Relaxed structures from a DFT study of SiF4 adsorbed on Si-terminated C54-TiSi2(111)

They can include metastable forms and reference structures, such as a clean host or a free molecule. Learned potentials proposed many of the starting structures, and made any amorphous part.

A slab (F4Si49Ti24), relaxed in rev-vdW-DF2 with the first 30 atoms held:
77
Lattice="11.8869 0 0 -3.2621 11.4608 0 0 0 25" pbc="T T F"
Si 0.07 2.651 6
Si 6.014 2.651 6
Si 2.945 6.471 6
Si 8.889 6.471 6
Si -0.123 10.292 6
Si 5.82 10.292 6
Si 3.042 1.896 6.934
Si 8.986 1.896 6.934
Si -0.026 5.716 6.934
Si 5.917 5.716 6.934
Si 2.849 9.536 6.934
Si 8.792 9.536 6.934
Ti 5.072 0.384 7.256
Ti 11.016 0.384 7.256
Ti 2.004 4.204 7.256
Ti 7.947 4.204 7.256
Ti -1.065 8.024 7.256
Ti 4.879 8.024 7.256
Ti -0.968 3.448 8.19
Ti 4.975 3.448 8.19
Ti 1.907 7.269 8.19
Ti 7.85 7.269 8.19
Ti -1.162 11.089 8.19
Ti 4.782 11.089 8.19
Si 1.062 1.936 8.512
Si 7.005 1.936 8.512
Si 3.937 5.757 8.512
Si 9.88 5.757 8.512
Si 0.868 9.577 8.512
Si 6.812 9.577 8.512
Si 3.997 1.212 9.458
Si 9.941 1.211 9.458
Si 0.929 5.031 9.458
Si 6.872 5.031 9.458
Si -2.14 8.851 9.458
Si 3.804 8.852 9.458
Si 2.92 3.453 9.735
Si 8.864 3.453 9.735
Si -0.148 7.273 9.735
Si 5.795 7.273 9.736
Si 2.724 11.094 9.732
Si 8.67 11.093 9.735
Si -0.049 2.703 10.538
Si 5.894 2.703 10.539
Si 2.826 6.523 10.538
Si 8.769 6.522 10.538
Si -0.243 10.343 10.537
Si 5.702 10.344 10.538
Ti 1.992 1.184 11.128
Ti 7.936 1.185 11.127
Ti -1.076 5.005 11.128
Ti 4.867 5.005 11.128
Ti 1.798 8.825 11.128
Ti 7.742 8.824 11.128
Ti 4.925 0.449 11.899
Ti 10.869 0.45 11.899
Ti 1.857 4.269 11.9
Ti 7.799 4.27 11.9
Ti -1.213 8.09 11.899
Ti 4.731 8.09 11.9
Si 3.62 10.394 12.245
Si 3.808 2.751 12.262
Si 9.751 2.752 12.262
Si 0.739 6.573 12.262
Si 6.682 6.571 12.262
Si -2.331 10.392 12.263
Si 0.199 2.607 12.898
Si 6.144 2.603 12.898
Si 3.075 6.424 12.896
Si 9.017 6.427 12.898
Si 0.004 10.247 12.895
Si 5.953 10.246 12.898
F 1.722 8.679 15.614
F 3.03 10.892 15.775
F 4.281 8.646 15.904
Si 2.953 9.403 16.279
F 2.775 9.394 17.843

A slab (F4Si49Ti24), relaxed in rev-vdW-DF2 with the first 30 atoms held:
77
Lattice="11.8869 0 0 -3.2621 11.4608 0 0 0 25" pbc="T T F"
Si 0.07 2.651 6
Si 6.014 2.651 6
Si 2.945 6.471 6
Si 8.889 6.471 6
Si -0.123 10.292 6
Si 5.82 10.292 6
Si 3.042 1.896 6.934
Si 8.986 1.896 6.934
Si -0.026 5.716 6.934
Si 5.917 5.716 6.934
Si 2.849 9.536 6.934
Si 8.792 9.536 6.934
Ti 5.072 0.384 7.256
Ti 11.016 0.384 7.256
Ti 2.004 4.204 7.256
Ti 7.947 4.204 7.256
Ti -1.065 8.024 7.256
Ti 4.879 8.024 7.256
Ti -0.968 3.448 8.19
Ti 4.975 3.448 8.19
Ti 1.907 7.269 8.19
Ti 7.85 7.269 8.19
Ti -1.162 11.089 8.19
Ti 4.782 11.089 8.19
Si 1.062 1.936 8.512
Si 7.005 1.936 8.512
Si 3.937 5.757 8.512
Si 9.88 5.757 8.512
Si 0.868 9.577 8.512
Si 6.812 9.577 8.512
Si 3.998 1.211 9.458
Si 9.941 1.211 9.458
Si 0.93 5.032 9.458
Si 6.872 5.032 9.458
Si -2.14 8.851 9.458
Si 3.804 8.851 9.458
Si 2.92 3.452 9.735
Si 8.862 3.453 9.732
Si -0.148 7.273 9.735
Si 5.795 7.273 9.735
Si 2.727 11.093 9.735
Si 8.67 11.093 9.735
Si -0.047 2.704 10.538
Si 5.894 2.703 10.538
Si 2.826 6.523 10.538
Si 8.769 6.523 10.539
Si -0.243 10.343 10.538
Si 5.701 10.344 10.538
Ti 1.993 1.184 11.128
Ti 7.935 1.184 11.127
Ti -1.076 5.005 11.127
Ti 4.867 5.004 11.128
Ti 1.799 8.825 11.128
Ti 7.742 8.825 11.128
Ti 4.925 0.449 11.899
Ti 10.869 0.449 11.9
Ti 1.857 4.27 11.899
Ti 7.8 4.269 11.899
Ti -1.212 8.09 11.9
Ti 4.732 8.089 11.9
Si 9.757 2.754 12.245
Si 3.807 2.751 12.263
Si 0.739 6.572 12.262
Si 6.684 6.571 12.262
Si -2.329 10.392 12.262
Si 3.614 10.393 12.262
Si 0.203 2.606 12.897
Si 6.143 2.605 12.897
Si 3.074 6.427 12.898
Si 9.019 6.423 12.898
Si 0.005 10.248 12.898
Si 5.95 10.243 12.896
F 7.933 1.087 15.62
F 9.385 3.207 15.797
F 10.485 0.882 15.9
Si 9.211 1.721 16.287
F 9.037 1.708 17.851

A slab (F4Si49Ti24), relaxed in rev-vdW-DF2 with the first 30 atoms held:
77
Lattice="11.8869 0 0 -3.2621 11.4608 0 0 0 25" pbc="T T F"
Si 0.07 2.651 6
Si 6.014 2.651 6
Si 2.945 6.471 6
Si 8.889 6.471 6
Si -0.123 10.292 6
Si 5.82 10.292 6
Si 3.042 1.896 6.934
Si 8.986 1.896 6.934
Si -0.026 5.716 6.934
Si 5.917 5.716 6.934
Si 2.849 9.536 6.934
Si 8.792 9.536 6.934
Ti 5.072 0.384 7.256
Ti 11.016 0.384 7.256
Ti 2.004 4.204 7.256
Ti 7.947 4.204 7.256
Ti -1.065 8.024 7.256
Ti 4.879 8.024 7.256
Ti -0.968 3.448 8.19
Ti 4.975 3.448 8.19
Ti 1.907 7.269 8.19
Ti 7.85 7.269 8.19
Ti -1.162 11.089 8.19
Ti 4.782 11.089 8.19
Si 1.062 1.936 8.512
Si 7.005 1.936 8.512
Si 3.937 5.757 8.512
Si 9.88 5.757 8.512
Si 0.868 9.577 8.512
Si 6.812 9.577 8.512
Si 3.997 1.211 9.458
Si 9.941 1.211 9.458
Si 0.929 5.032 9.458
Si 6.872 5.031 9.458
Si -2.14 8.852 9.458
Si 3.804 8.852 9.458
Si 2.92 3.453 9.736
Si 8.864 3.452 9.735
Si -0.15 7.273 9.732
Si 5.795 7.273 9.735
Si 2.727 11.094 9.735
Si 8.67 11.094 9.735
Si -0.049 2.703 10.538
Si 5.894 2.702 10.538
Si 2.828 6.524 10.538
Si 8.769 6.523 10.537
Si -0.243 10.343 10.539
Si 5.701 10.343 10.538
Ti 1.992 1.184 11.128
Ti 7.936 1.184 11.128
Ti -1.077 5.005 11.128
Ti 4.867 5.004 11.128
Ti 1.799 8.825 11.127
Ti 7.742 8.825 11.128
Ti 4.925 0.449 11.9
Ti 10.869 0.449 11.9
Ti 1.857 4.269 11.9
Ti 7.8 4.269 11.899
Ti -1.212 8.089 11.899
Ti 4.732 8.091 11.899
Si 0.745 6.574 12.245
Si 3.807 2.751 12.262
Si 9.752 2.752 12.262
Si 6.682 6.571 12.263
Si -2.329 10.391 12.262
Si 3.614 10.392 12.262
Si 0.201 2.603 12.896
Si 6.142 2.607 12.898
Si 3.078 6.426 12.898
Si 9.016 6.426 12.896
Si 0.007 10.244 12.898
Si 5.949 10.247 12.898
F -1.097 4.819 15.609
F 0.171 7.054 15.786
F 1.462 4.829 15.902
Si 0.12 5.56 16.281
F -0.06 5.537 17.844

A slab (F4Si49Ti24), relaxed in rev-vdW-DF2 with the first 30 atoms held:
77
Lattice="11.8869 0 0 -3.2621 11.4608 0 0 0 25" pbc="T T F"
Si 0.07 2.651 6
Si 6.014 2.651 6
Si 2.945 6.471 6
Si 8.889 6.471 6
Si -0.123 10.292 6
Si 5.82 10.292 6
Si 3.042 1.896 6.934
Si 8.986 1.896 6.934
Si -0.026 5.716 6.934
Si 5.917 5.716 6.934
Si 2.849 9.536 6.934
Si 8.792 9.536 6.934
Ti 5.072 0.384 7.256
Ti 11.016 0.384 7.256
Ti 2.004 4.204 7.256
Ti 7.947 4.204 7.256
Ti -1.065 8.024 7.256
Ti 4.879 8.024 7.256
Ti -0.968 3.448 8.19
Ti 4.975 3.448 8.19
Ti 1.907 7.269 8.19
Ti 7.85 7.269 8.19
Ti -1.162 11.089 8.19
Ti 4.782 11.089 8.19
Si 1.062 1.936 8.512
Si 7.005 1.936 8.512
Si 3.937 5.757 8.512
Si 9.88 5.757 8.512
Si 0.868 9.577 8.512
Si 6.812 9.577 8.512
Si 3.998 1.211 9.458
Si 9.941 1.211 9.458
Si 0.929 5.031 9.458
Si 6.872 5.032 9.458
Si -2.139 8.852 9.458
Si 3.803 8.852 9.458
Si 2.92 3.452 9.735
Si 8.864 3.453 9.736
Si -0.148 7.273 9.735
Si 5.793 7.274 9.732
Si 2.727 11.094 9.735
Si 8.67 11.094 9.735
Si -0.049 2.702 10.538
Si 5.894 2.703 10.538
Si 2.825 6.523 10.537
Si 8.771 6.524 10.538
Si -0.242 10.343 10.538
Si 5.7 10.344 10.539
Ti 1.992 1.184 11.128
Ti 7.936 1.185 11.128
Ti -1.076 5.004 11.128
Ti 4.866 5.005 11.128
Ti 1.799 8.825 11.128
Ti 7.742 8.826 11.127
Ti 4.925 0.449 11.9
Ti 10.868 0.449 11.9
Ti 1.856 4.27 11.899
Ti 7.8 4.27 11.9
Ti -1.212 8.091 11.899
Ti 4.731 8.089 11.899
Si 6.689 6.574 12.244
Si 3.808 2.752 12.262
Si 9.751 2.751 12.262
Si 0.737 6.571 12.263
Si -2.33 10.392 12.262
Si 3.615 10.392 12.262
Si 0.199 2.607 12.898
Si 6.143 2.604 12.896
Si 3.072 6.427 12.895
Si 9.021 6.426 12.898
Si 0.005 10.248 12.898
Si 5.951 10.244 12.898
F 4.785 4.87 15.616
F 6.077 7.092 15.775
F 7.344 4.854 15.901
Si 6.011 5.602 16.279
F 5.836 5.591 17.843

A slab (F4Si49Ti24), relaxed in rev-vdW-DF2 with the first 30 atoms held:
77
Lattice="11.8869 0 0 -3.2621 11.4608 0 0 0 25" pbc="T T F"
Si 0.07 2.651 6
Si 6.014 2.651 6
Si 2.945 6.471 6
Si 8.889 6.471 6
Si -0.123 10.292 6
Si 5.82 10.292 6
Si 3.042 1.896 6.934
Si 8.986 1.896 6.934
Si -0.026 5.716 6.934
Si 5.917 5.716 6.934
Si 2.849 9.536 6.934
Si 8.792 9.536 6.934
Ti 5.072 0.384 7.256
Ti 11.016 0.384 7.256
Ti 2.004 4.204 7.256
Ti 7.947 4.204 7.256
Ti -1.065 8.024 7.256
Ti 4.879 8.024 7.256
Ti -0.968 3.448 8.19
Ti 4.975 3.448 8.19
Ti 1.907 7.269 8.19
Ti 7.85 7.269 8.19
Ti -1.162 11.089 8.19
Ti 4.782 11.089 8.19
Si 1.062 1.936 8.512
Si 7.005 1.936 8.512
Si 3.937 5.757 8.512
Si 9.88 5.757 8.512
Si 0.868 9.577 8.512
Si 6.812 9.577 8.512
Si 3.997 1.212 9.458
Si 9.941 1.211 9.458
Si 0.928 5.032 9.458
Si 6.873 5.032 9.458
Si -2.14 8.852 9.458
Si 3.804 8.851 9.458
Si 2.918 3.453 9.732
Si 8.864 3.453 9.735
Si -0.148 7.274 9.735
Si 5.795 7.273 9.735
Si 2.727 11.094 9.736
Si 8.67 11.093 9.735
Si -0.05 2.703 10.537
Si 5.896 2.704 10.539
Si 2.825 6.523 10.539
Si 8.77 6.523 10.538
Si -0.243 10.344 10.537
Si 5.701 10.343 10.538
Ti 1.992 1.185 11.128
Ti 7.936 1.184 11.128
Ti -1.076 5.004 11.128
Ti 4.867 5.005 11.127
Ti 1.799 8.825 11.128
Ti 7.742 8.825 11.128
Ti 4.925 0.449 11.9
Ti 10.868 0.449 11.899
Ti 1.856 4.269 11.899
Ti 7.8 4.271 11.899
Ti -1.212 8.09 11.9
Ti 4.731 8.09 11.9
Si 3.814 2.754 12.245
Si 9.75 2.751 12.263
Si 0.74 6.571 12.262
Si 6.682 6.572 12.261
Si -2.329 10.393 12.262
Si 3.614 10.392 12.262
Si 0.198 2.606 12.896
Si 6.146 2.606 12.898
Si 3.076 6.424 12.898
Si 9.018 6.427 12.898
Si 0.007 10.243 12.895
Si 5.949 10.248 12.898
F 1.916 1.027 15.613
F 3.291 3.199 15.78
F 4.473 0.914 15.898
Si 3.169 1.71 16.279
F 2.992 1.699 17.842
